Relaxed structures: Pm-3m RuAl(110) on I-42d CuGaTe2(110)

4 cells of RuAl(110) on 1 of CuGaTe2(110), with [1-1-2] along [1-11]; the film is strained by +0.8% and +0.5% in the plane and −0.2% along its normal. The learned potential PET-MAD placed the film on the substrate, for up to three pairs of terminations. DFT then relaxed up to 6 Å on each side of the interface, with the rest of the substrate held and the rest of the film rigid, and the same atoms of each slab alone.

The interface (24 Al, 11 Cu, 11 Ga, 24 Ru and 22 Te atoms), relaxed in r2SCAN+rVV10:
92
Lattice="7.338 0 0 -2.427 6.925 0 0 0 48" pbc="T T F"
Te 2.336 6.11 6.907
Te -0.088 2.702 7.19
Ga 6.858 0.208 7.852
Cu 2.103 3.822 7.881
Cu 1.431 6.836 9.202
Te 3.663 2.519 9.354
Ga 6.097 3.525 9.388
Te -1.1 6.148 9.446
Te 2.49 6.083 11.437
Cu 0 0.014 11.496
Ga 2.457 3.441 11.501
Te -0.034 2.576 11.551
Ga 3.669 0 13.624
Cu -1.214 3.462 13.624
Te -1.235 6.019 13.575
Te 3.704 2.637 13.673
Ga 0 0 15.747
Te 0.035 2.637 15.698
Cu 2.455 3.462 15.747
Te 2.434 6.019 15.796
Te 3.648 2.557 17.82
Cu 3.669 0 17.869
Ga -1.214 3.462 17.869
Te -1.178 6.099 17.918
Te 2.491 6.099 19.943
Cu 0 0 19.991
Te -0.021 2.557 20.04
Ga 2.455 3.462 19.991
Ga 3.669 0 22.114
Cu -1.214 3.462 22.114
Te -1.235 6.019 22.065
Te 3.704 2.637 22.163
Te 0.147 2.612 24.084
Cu 2.518 3.547 24.231
Te 2.418 6.08 24.297
Ga -2.402 6.902 24.266
Cu 3.544 0.133 26.244
Ga -1.17 3.409 26.155
Te 3.663 2.677 26.36
Te -1.249 6.069 26.485
Te -0.033 2.428 28.395
Te 2.067 6.026 28.44
Ga 4.317 3.709 28.712
Cu 4.626 6.723 28.666
Ru 5.889 3.197 30.504
Ru 3.404 5.01 30.511
Ru 0.958 1.437 30.624
Al -1.447 5.803 30.712
Ru 0.957 6.693 30.667
Al 5.81 0.663 30.778
Al 3.373 2.32 30.79
Al 0.976 4.092 30.758
Al -0.248 2.351 32.731
Al 4.634 4.102 32.711
Al 2.19 5.835 32.742
Al 2.156 0.647 32.796
Ru 4.626 1.513 32.806
Ru 2.187 3.249 32.779
Ru -0.263 4.957 32.786
Ru 4.639 6.683 32.777
Ru 5.854 3.237 34.848
Ru 3.414 4.967 34.85
Al 5.855 0.634 34.878
Ru 0.953 1.512 34.872
Al 3.402 2.377 34.885
Al 0.965 4.103 34.88
Al -1.48 5.834 34.879
Ru 0.975 6.698 34.867
Al 2.176 0.638 36.967
Ru 4.625 1.504 36.984
Al -0.266 2.369 36.967
Ru 2.184 3.236 36.984
Al 4.631 4.101 36.967
Ru -0.257 4.967 36.984
Al 2.19 5.832 36.967
Ru 4.639 6.698 36.984
Ru 0.954 1.501 39.043
Ru 5.851 3.232 39.043
Ru 3.41 4.963 39.043
Ru 0.969 6.695 39.043
Al 5.844 0.636 39.078
Al 3.402 2.367 39.078
Al 0.961 4.099 39.078
Al -1.48 5.83 39.078
Al 2.175 0.635 41.106
Ru 4.624 1.5 41.138
Al -0.267 2.366 41.106
Ru 2.183 3.231 41.138
Al 4.63 4.098 41.106
Ru -0.259 4.962 41.138
Al 2.189 5.829 41.106
Ru 4.638 6.694 41.138

The strained slab of Pm-3m RuAl(110) alone (24 Al and 24 Ru atoms), relaxed in r2SCAN+rVV10:
48
Lattice="7.338 0 0 -2.427 6.925 0 0 0 24" pbc="T T F"
Al 5.861 0.639 6.792
Ru 0.972 1.505 6.754
Al 3.42 2.37 6.792
Ru 5.868 3.236 6.754
Al 0.979 4.102 6.792
Ru 3.427 4.967 6.754
Al -1.463 5.833 6.792
Ru 0.986 6.698 6.754
Al 2.192 0.639 8.836
Al -0.249 2.37 8.836
Al 4.647 4.101 8.836
Al 2.206 5.833 8.836
Ru 4.64 1.504 8.869
Ru 2.199 3.236 8.869
Ru -0.242 4.967 8.869
Ru 4.654 6.698 8.869
Ru 0.972 1.505 10.933
Ru 5.869 3.236 10.933
Ru 3.427 4.968 10.933
Ru 0.986 6.699 10.933
Al 5.861 0.639 10.955
Al 3.42 2.371 10.955
Al 0.979 4.102 10.955
Al -1.462 5.833 10.955
Al 2.192 0.64 13.036
Al -0.249 2.372 13.036
Al 4.648 4.103 13.036
Al 2.207 5.834 13.036
Ru 4.642 1.506 13.053
Ru 2.2 3.237 13.053
Ru -0.241 4.969 13.053
Ru 4.656 6.7 13.053
Al 5.86 0.638 15.147
Ru 0.971 1.503 15.112
Al 3.419 2.369 15.147
Ru 5.868 3.234 15.112
Al 0.978 4.101 15.147
Ru 3.426 4.965 15.112
Al -1.464 5.832 15.147
Ru 0.985 6.697 15.112
Al 2.191 0.637 17.175
Ru 4.64 1.502 17.207
Al -0.25 2.368 17.175
Ru 2.199 3.233 17.207
Al 4.647 4.1 17.175
Ru -0.242 4.964 17.207
Al 2.205 5.831 17.175
Ru 4.655 6.695 17.207
